Relaxed surfaces of Hf2Sc6H15 (Imm2)

Miller indices refer to the conventional cell with roughly a = 6.7 Å, b = 6.7 Å, c = 9.5 Å. A slab's termination, or an adsorbate's site, needn't be the most stable one. Unless it was free, the lattice is the bulk crystal's, which may come from another functional.

A (011) slab (30 H, 4 Hf and 12 Sc atoms), relaxed in r2SCAN with the first 23 atoms held:
46
Lattice="6.6905 0 0 -3.3453 5.8064 0 0 0 24.589" pbc="T T F"
H 1.671 2.883 10.188
H 5.02 2.883 10.188
H 0 5.793 10.218
H 3.345 5.791 10.22
Sc 0 1.916 10.908
Sc 3.345 1.914 10.929
Sc -1.669 4.818 10.906
Sc 1.669 4.818 10.906
H 1.667 0.948 11.619
H 5.024 0.948 11.619
H 0 3.845 11.593
H 3.345 3.852 11.587
H 0 1.882 12.977
H -1.671 4.846 12.97
H 1.671 4.846 12.97
Hf 1.693 0.95 13.635
Hf 4.997 0.95 13.635
Sc 0 3.843 13.639
Sc 3.345 3.822 13.634
H 0 0.01 14.298
H 1.667 2.849 14.313
H 5.024 2.849 14.313
H 0 5.796 14.313
H 1.676 1.028 7.355
H 5.014 1.028 7.355
H 3.345 3.751 7.363
Sc 0 0.003 8.199
Sc 0 5.79 8.201
Hf 1.671 2.868 8.259
Hf 5.019 2.868 8.259
H 0 1.924 8.831
H 3.345 1.921 8.786
H -1.676 4.8 8.791
H 1.676 4.8 8.791
H 1.676 0.934 15.69
H 5.015 0.934 15.69
H 0 3.836 15.736
H 3.345 3.836 15.728
Sc 1.674 2.864 16.315
Sc 5.017 2.864 16.315
Sc 0 5.768 16.31
Sc 3.345 5.769 16.303
H 0 1.889 17.209
H 3.345 1.889 17.219
H -1.672 4.809 17.212
H 1.672 4.809 17.212

A (011) slab (30 H, 4 Hf and 12 Sc atoms), relaxed in r2SCAN with the first 23 atoms held:
46
Lattice="6.6905 0 0 -3.3453 5.8064 0 0 0 24.5953" pbc="T T F"
H 1.671 0.987 10.282
H 5.02 0.987 10.282
H 3.345 3.83 10.289
Hf -1.652 2.897 10.948
Hf 1.652 2.897 10.948
Sc 0 5.77 10.946
Sc 3.345 5.791 10.952
H 0 1.937 11.625
H 3.345 1.958 11.61
H -1.679 4.796 11.625
H 1.679 4.796 11.625
H 1.671 2.883 12.97
H 5.02 2.883 12.97
H 0 5.793 13.001
H 3.345 5.791 13.002
Sc 0 1.916 13.69
Sc 3.345 1.914 13.712
Sc -1.669 4.818 13.689
Sc 1.669 4.818 13.689
H 1.667 0.948 14.401
H 5.024 0.948 14.401
H 0 3.845 14.375
H 3.345 3.852 14.37
H 0 1.94 7.394
H 3.345 1.943 7.382
H -1.678 4.833 7.392
H 1.678 4.833 7.392
Sc 1.667 0.964 8.286
Sc 5.024 0.964 8.286
Sc 0 3.871 8.337
Sc 3.345 3.876 8.295
H 3.345 0.011 8.871
H 1.683 2.894 8.908
H 5.008 2.894 8.908
H 3.345 5.803 8.863
H 0 1.898 15.786
H -1.677 4.841 15.824
H 1.677 4.841 15.824
Hf 1.72 0.984 16.325
Hf 4.971 0.984 16.325
Sc 0 3.832 16.372
Sc 3.345 3.768 16.365
H 3.345 0.041 17.253
H 0 0.093 17.273
H 1.652 2.811 17.258
H 5.038 2.811 17.258

A (101) slab (30 H, 4 Hf and 12 Sc atoms), relaxed in r2SCAN with the first 23 atoms held:
46
Lattice="6.6942 0 0 3.3471 5.8053 0 0 0 24.6158" pbc="T T F"
H 3.347 3.873 10.249
H 1.699 0.996 10.275
H 4.996 0.996 10.275
H 6.694 3.894 10.264
Hf 3.347 1.96 10.922
Sc 6.694 1.959 10.942
Sc 5.023 4.859 10.944
Sc 8.365 4.859 10.944
H 6.694 0.02 11.626
H 3.347 0.051 11.648
H 1.703 2.911 11.615
H 4.992 2.911 11.615
H 3.347 1.924 12.968
H 6.694 1.959 12.993
H 5.046 4.88 12.999
H 8.343 4.88 12.999
Hf 3.347 0.009 13.689
Sc 6.694 0.027 13.682
Sc 5.039 2.943 13.687
Sc 8.349 2.943 13.687
H 1.703 0.981 14.353
H 4.992 0.981 14.353
H 3.347 3.895 14.358
H 1.74 2.964 7.371
H 4.954 2.964 7.371
H 3.347 5.706 7.356
H 6.694 5.802 7.367
Sc 1.735 1.001 8.277
Sc 4.959 1.001 8.277
Hf 3.347 3.833 8.332
Sc 6.694 3.897 8.262
H 6.694 1.942 8.814
H 5 4.841 8.857
H 8.388 4.841 8.857
H 3.347 0.041 15.735
H 6.694 0.038 15.81
H 5.023 2.941 15.766
H 8.366 2.941 15.766
Hf 6.694 3.915 16.247
Sc 1.682 1.01 16.351
Sc 5.012 1.01 16.351
Sc 3.347 3.9 16.359
H 6.694 2.056 17.22
H 5.098 4.842 17.217
H 8.29 4.842 17.217
H 3.347 1.968 17.251

A (123) slab (75 H, 10 Hf and 30 Sc atoms), relaxed in r2SCAN with the first 47 atoms held:
115
Lattice="6.7011 0 0 -3.3363 14.5854 0 0 0 27.5209" pbc="T T F"
H 5.033 5.009 11.848
H -0.01 12.281 11.841
H 3.336 12.268 11.811
H 1.631 4.982 11.867
Sc 3.33 6.137 12.113
Hf -0.022 6.157 12.101
Sc -1.69 13.434 12.114
Sc 1.664 13.433 12.116
H 3.33 0.004 12.415
H 1.636 7.268 12.383
H 5.022 7.293 12.372
H 3.335 14.582 12.391
H 0.004 2.318 12.937
H -1.693 9.578 12.899
H 1.662 9.594 12.926
Hf 1.668 3.437 13.202
Sc 4.982 3.439 13.2
Sc -0.016 10.742 13.204
Sc 3.332 10.753 13.224
H 0.009 4.611 13.442
H 3.3 4.591 13.466
H -1.689 11.896 13.471
H 1.657 11.913 13.498
H -0.025 6.894 13.985
H 3.33 6.907 14.015
H -1.664 14.22 14.022
H 1.635 14.193 14.041
Sc -0.031 0.763 14.288
Hf 3.318 0.783 14.276
Sc -1.697 8.059 14.291
Sc 1.65 8.06 14.289
H 1.661 1.919 14.547
H 4.976 1.894 14.557
H -0.026 9.208 14.565
H 3.333 9.216 14.589
H 1.647 4.204 15.073
H 5.002 4.22 15.1
H 0.007 11.53 15.111
Sc -0.029 5.379 15.398
Sc 3.324 5.367 15.378
Sc -1.716 12.65 15.374
Hf 1.672 12.648 15.376
H 1.651 6.522 15.645
H 0.013 13.822 15.616
H 3.304 13.802 15.64
H 4.997 6.539 15.673
H 3.315 1.52 16.159
H 1.748 1.111 7.347
H 4.927 1.026 7.398
Sc -0.014 2.19 7.897
H 1.735 3.473 7.945
H 4.948 3.467 7.923
Hf 3.344 2.182 8.014
H 0.066 13.027 8.476
Sc -1.684 14.194 8.896
Hf 1.665 14.223 8.955
H -0.028 0.709 9.148
H 3.329 0.694 9.199
H 1.734 10.344 9.529
H -0.02 3.091 9.633
H -1.778 10.265 9.571
H 3.345 3.056 9.702
Sc 1.665 4.191 10.002
Sc 5.01 4.219 9.994
Sc 0.007 11.529 9.973
Hf 3.324 11.542 10.023
H 3.319 5.357 10.132
H 0.006 5.384 10.198
H -1.697 12.619 10.166
H 1.669 12.651 10.195
H 3.385 7.747 10.664
H 1.656 0.368 10.767
H 5.005 0.364 10.753
Sc -0.015 1.529 11.072
Sc 3.321 1.548 11.13
Sc 1.677 8.839 11.067
Hf -1.722 8.86 11.126
H -0.031 9.947 11.237
H 1.648 2.708 11.344
H 5.015 2.708 11.314
H 3.338 9.984 11.258
H -0.039 1.522 16.221
H -1.73 8.875 16.155
H 1.675 8.861 16.164
Sc 1.635 2.659 16.39
Sc 4.996 2.677 16.404
Sc -0.018 9.999 16.409
Hf 3.311 10.057 16.38
H -1.719 11.133 16.718
H 1.655 11.15 16.712
H -0.014 3.795 16.808
H 3.299 3.779 16.83
H -1.701 13.446 17.311
H 1.646 13.434 17.276
H 3.38 6.195 17.39
Sc 1.657 7.352 17.516
Hf 4.948 7.445 17.46
Sc 3.32 14.546 17.492
Sc -0.027 14.553 17.476
H -0.043 8.428 17.754
H 3.299 8.466 17.762
H 1.64 1.203 17.961
H 4.979 1.197 17.961
H 3.311 10.785 18.325
H -0.034 10.775 18.375
Sc -1.709 11.877 18.576
Sc 1.636 11.887 18.576
H -0.03 13.109 19.048
H 3.312 13.106 19.062
H -1.754 7.936 19.461
Sc -0.034 9.191 19.528
Sc 3.296 9.25 19.537
H 1.659 7.971 19.566
H -1.707 10.378 20.124
H 1.624 10.399 20.11

A (010) slab (60 H, 8 Hf and 24 Sc atoms), relaxed in r2SCAN:
92
Lattice="6.6905 0 0 0 9.4892 0 0 0 28.4385" pbc="T T F"
H 1.685 9.482 7.404
H 5.006 9.482 7.404
H 1.646 2.507 7.453
H 5.044 2.507 7.453
Sc 0 1.232 7.719
Sc 3.345 1.285 7.724
H 0 4.623 9.035
H 0 7.164 9.055
H 3.345 7.181 9.1
H 0 0 9.216
H 3.345 0.015 9.203
H 0 2.392 9.275
H 3.345 2.385 9.302
Hf 1.669 3.46 9.279
Hf 5.022 3.46 9.279
Sc 1.675 8.34 9.25
Sc 5.015 8.34 9.25
H 1.675 4.74 10.802
H 5.016 4.74 10.802
Sc 0 5.909 10.774
Sc 3.345 5.932 10.809
H 1.67 2.385 10.891
H 5.02 2.385 10.891
H 1.665 7.11 10.858
H 5.026 7.11 10.858
H 1.679 9.456 10.915
H 5.012 9.456 10.915
Sc 0 1.139 10.98
Sc 3.345 1.163 10.96
H 0 4.759 12.517
H 3.345 4.764 12.527
H 0 7.103 12.507
H 3.345 7.13 12.529
Hf 1.644 8.295 12.546
Hf 5.046 8.295 12.546
H 0 2.381 12.576
H 3.345 2.368 12.574
Sc 1.677 3.567 12.562
Sc 5.014 3.567 12.562
H 3.345 9.428 12.585
Sc 0 1.161 14.205
Sc 3.345 1.174 14.237
Sc 0 5.918 14.202
Sc 3.345 5.905 14.233
H 1.668 7.125 14.185
H 5.022 7.125 14.185
H 1.678 9.461 14.188
H 5.012 9.461 14.188
H 1.677 2.38 14.254
H 5.013 2.38 14.254
H 1.667 4.717 14.25
H 5.024 4.717 14.25
H 0 0.02 15.912
H 3.345 0.014 15.921
H 0 2.385 15.909
H 3.345 2.358 15.932
Hf 1.701 3.551 15.892
Hf 4.989 3.551 15.892
H 0 4.683 15.854
H 0 7.112 15.865
H 3.345 7.126 15.863
Sc 1.669 8.311 15.877
Sc 5.022 8.311 15.877
H 1.666 4.712 17.524
H 5.024 4.712 17.524
Sc 0 5.908 17.478
Sc 3.345 5.883 17.459
H 1.675 7.129 17.547
H 5.015 7.129 17.547
Sc 0 1.188 17.63
H 1.681 2.365 17.581
H 5.01 2.365 17.581
H 1.671 9.485 17.637
H 5.02 9.485 17.637
Sc 3.345 1.164 17.664
H 0 7.129 19.136
Sc 1.67 3.596 19.188
Sc 5.021 3.596 19.188
H 3.345 4.744 19.222
H 0 4.76 19.236
H 3.345 7.137 19.164
Hf 1.676 8.205 19.159
Hf 5.014 8.205 19.159
H 0 2.436 19.339
H 3.345 2.419 19.384
H 3.345 9.368 19.404
Sc 0 6.03 20.715
Sc 3.345 5.977 20.72
H 1.66 4.737 21.034
H 5.03 4.737 21.034
H 1.699 7.252 20.985
H 4.992 7.252 20.985
